Relaxed structures: Cmcm ScGe(001) on I4/mcm CoSn2(101)

4 cells of ScGe(001) on 3 of CoSn2(101), with [1-10] along [1-1-1]; the film is strained by +1.5% and −4.4% in the plane and +0.4% along its normal. The learned potential PET-MAD placed the film on the substrate, for up to three pairs of terminations. DFT then relaxed up to 6 Å on each side of the interface, with the rest of the substrate held and the rest of the film rigid, and the same atoms of each slab alone.

The interface (18 Co, 28 Ge, 28 Sc and 36 Sn atoms), relaxed in r2SCAN+rVV10:
110
Lattice="5.207 0 0 -0.9826 15.0391 0 0 0 38.4" pbc="T T F"
Sn 3.777 0.571 6.971
Sn -0.022 5.584 6.971
Sn 1.386 10.597 6.971
Co 1.186 0.824 7.529
Sn 2.296 3.283 7.454
Co 2.594 5.837 7.529
Sn 3.704 8.296 7.454
Co 4.002 10.85 7.529
Sn -0.095 13.309 7.454
Sn 4.977 2.545 8.953
Sn 1.178 7.558 8.953
Sn 2.586 12.571 8.953
Co 1.103 4.798 9.431
Co 2.511 9.812 9.431
Co 3.92 14.825 9.431
Sn 2.331 0.428 9.733
Sn 3.739 5.441 9.733
Sn -0.059 10.455 9.733
Sn 2.322 3.067 11.028
Sn 3.73 8.081 11.028
Sn -0.069 13.094 11.028
Co 4.918 3.729 11.425
Co 1.119 8.742 11.425
Co 2.528 13.755 11.425
Sn 4.866 1.067 11.726
Sn 1.067 6.08 11.726
Sn 2.475 11.093 11.726
Sn 3.607 5.362 13.114
Sn -0.2 10.351 13.114
Sn 2.187 0.337 13.162
Co 3.514 2.655 13.412
Co -0.284 7.701 13.419
Co 1.134 12.717 13.467
Sn 0.918 3.358 13.812
Sn 2.32 8.336 13.79
Sn 3.741 13.375 13.8
Sn 4.691 0.981 15.105
Sn 2.358 10.979 15.114
Sn 0.901 6.048 15.236
Co -0.301 11.622 15.413
Co 2.111 1.693 15.538
Co 3.531 6.608 15.484
Sn 3.436 3.906 15.818
Sn -0.436 8.896 15.92
Sn 1.065 13.93 15.945
Sn 2.155 8.181 17.314
Co 0.634 0.534 17.358
Sn 0.802 3.144 17.398
Sn 3.625 13.199 17.441
Co 3.43 10.57 17.587
Sn 0.81 11.079 17.632
Sn 4.164 5.975 17.928
Sn 3.333 1.145 17.959
Co 1.732 5.074 18.987
Sc 1.084 0.391 19.874
Ge 0.754 7.044 19.873
Ge 4.409 10.697 19.911
Ge 2.334 3.086 19.999
Sc 3.278 8.075 20.021
Sc 4.788 4.2 20.105
Ge 2.78 14.323 20.052
Sc 1.836 11.741 20.154
Sc 3.514 1.425 21.941
Ge 0.751 2.443 21.885
Sc 1.967 5.229 21.863
Ge 4.435 6.289 21.92
Sc 0.435 8.985 21.902
Ge 2.876 9.998 21.963
Sc 4.1 12.714 21.983
Ge 1.29 13.789 21.96
Sc 1.107 0.454 23.846
Ge 2.349 3.16 23.813
Sc 4.788 4.204 23.798
Ge 0.783 6.916 23.806
Sc 3.23 7.957 23.834
Ge 4.468 10.666 23.837
Sc 1.687 11.713 23.839
Ge 2.906 14.443 23.847
Sc 3.496 1.434 25.722
Ge 0.726 2.481 25.722
Sc 1.948 5.194 25.722
Ge 4.386 6.241 25.722
Sc 0.401 8.954 25.722
Ge 2.838 10.001 25.722
Sc 4.061 12.714 25.722
Ge 1.291 13.76 25.722
Sc 1.086 0.427 27.587
Ge 2.309 3.142 27.594
Sc 4.746 4.186 27.587
Ge 0.761 6.902 27.594
Sc 3.198 7.946 27.587
Ge 4.421 10.662 27.594
Sc 1.651 11.706 27.587
Ge 2.873 14.421 27.594
Sc 3.454 1.417 29.51
Ge 0.716 2.472 29.496
Sc 1.907 5.177 29.51
Ge 4.376 6.232 29.496
Sc 0.359 8.936 29.51
Ge 2.828 9.992 29.496
Sc 4.019 12.696 29.51
Ge 1.281 13.751 29.496
Sc 1.071 0.418 31.328
Sc 4.731 4.178 31.328
Sc 3.183 7.938 31.328
Sc 1.636 11.698 31.328
Ge 2.097 3.048 31.499
Ge 0.55 6.808 31.499
Ge 4.209 10.568 31.499
Ge 2.662 14.328 31.499

The strained slab of Cmcm ScGe(001) alone (28 Ge and 28 Sc atoms), relaxed in r2SCAN+rVV10:
56
Lattice="5.207 0 0 -0.9826 15.0391 0 0 0 25.6" pbc="T T F"
Ge 2.103 3.066 6.989
Ge 0.556 6.826 6.989
Ge 4.215 10.585 6.989
Ge 2.668 14.345 6.989
Sc 1.068 0.437 7.175
Sc 4.727 4.197 7.175
Sc 3.18 7.956 7.175
Sc 1.633 11.716 7.175
Sc 3.477 1.442 8.993
Ge 0.744 2.502 8.99
Sc 1.93 5.201 8.993
Ge 4.403 6.262 8.99
Sc 0.382 8.961 8.993
Ge 2.856 10.022 8.99
Sc 4.042 12.721 8.992
Ge 1.309 13.782 8.99
Sc 1.102 0.45 10.909
Ge 2.338 3.168 10.913
Sc 4.762 4.209 10.909
Ge 0.791 6.927 10.913
Sc 3.214 7.969 10.909
Ge 4.45 10.687 10.913
Sc 1.667 11.729 10.909
Ge 2.903 14.447 10.913
Sc 3.505 1.453 12.799
Ge 0.735 2.499 12.799
Sc 1.957 5.213 12.799
Ge 4.394 6.259 12.799
Sc 0.41 8.972 12.799
Ge 2.847 10.019 12.799
Sc 4.069 12.732 12.799
Ge 1.3 13.779 12.799
Sc 1.095 0.445 14.663
Ge 2.317 3.16 14.671
Sc 4.754 4.205 14.663
Ge 0.77 6.92 14.671
Sc 3.207 7.965 14.663
Ge 4.429 10.68 14.671
Sc 1.66 11.725 14.663
Ge 2.882 14.44 14.671
Sc 3.463 1.435 16.586
Ge 0.725 2.491 16.572
Sc 1.915 5.195 16.586
Ge 4.384 6.25 16.572
Sc 0.368 8.955 16.586
Ge 2.837 10.01 16.572
Sc 4.027 12.715 16.586
Ge 1.29 13.77 16.572
Sc 1.08 0.437 18.404
Sc 4.739 4.197 18.404
Sc 3.192 7.957 18.404
Sc 1.645 11.716 18.404
Ge 2.106 3.067 18.576
Ge 0.558 6.827 18.576
Ge 4.218 10.586 18.576
Ge 2.671 14.346 18.576
